Relaxed structures from a DFT study of atomic H adsorbed on bare α-MoO3(010)

They can include metastable forms and reference structures, such as a clean host or a free molecule. Learned potentials proposed many of the starting structures, and made any amorphous part.

A slab (HMo18O54, net moment 1 μB), relaxed in r2SCAN+rVV10 with the first 27 atoms held:
73
Lattice="11.0355 0 0 0 11.7096 0 0 0 23" pbc="T T F"
O 2.753 3.767 5
O 6.432 3.767 5
O 10.111 3.767 5
O 2.753 7.671 5
O 6.432 7.671 5
O 10.111 7.671 5
O 2.753 11.574 5
O 6.432 11.574 5
O 10.111 11.574 5
Mo 2.754 3.602 6.657
Mo 6.432 3.602 6.657
Mo 10.111 3.602 6.657
Mo 2.754 7.505 6.657
Mo 6.432 7.505 6.657
Mo 10.111 7.505 6.657
Mo 2.754 11.409 6.657
Mo 6.432 11.409 6.657
Mo 10.111 11.409 6.657
O 2.754 1.868 6.876
O 6.432 1.868 6.876
O 10.111 1.868 6.876
O 2.754 5.771 6.876
O 6.432 5.771 6.876
O 10.111 5.771 6.876
O 2.754 9.674 6.876
O 6.432 9.674 6.876
O 10.111 9.674 6.876
O 0.915 3.872 7.213
O 4.586 3.893 7.18
O 8.278 3.893 7.18
O 0.915 7.779 7.211
O 4.589 7.801 7.185
O 8.275 7.801 7.185
O 0.915 11.698 7.218
O 4.586 11.706 7.181
O 8.278 11.706 7.181
H 0.918 1.882 8.216
O 2.76 3.889 9.029
O 6.432 3.879 9.015
O 10.105 3.889 9.028
O 2.768 7.789 9.05
O 6.432 7.794 9.008
O 2.759 11.678 9.046
O 6.432 11.707 9.015
O 10.106 11.678 9.046
O 10.096 7.789 9.05
O 0.915 1.927 9.185
O 4.591 2.007 9.339
O 8.273 2.007 9.34
O 8.258 5.905 9.349
O 4.607 5.905 9.35
O 4.608 9.826 9.351
O 8.256 9.826 9.35
O 0.914 5.829 9.455
O 0.914 9.743 9.466
Mo 4.596 0.265 9.577
Mo 8.269 0.265 9.577
Mo 0.914 4.012 9.596
Mo 4.598 4.166 9.574
Mo 8.267 4.166 9.573
Mo 4.595 8.079 9.571
Mo 8.269 8.079 9.57
Mo 0.914 11.555 9.62
Mo 0.915 7.783 9.655
O 4.604 0.119 11.236
O 8.261 0.118 11.235
O 0.913 3.767 11.236
O 4.595 4.009 11.232
O 8.271 4.01 11.232
O 4.602 7.918 11.23
O 8.262 7.918 11.229
O 0.914 0.111 11.256
O 0.915 7.796 11.309
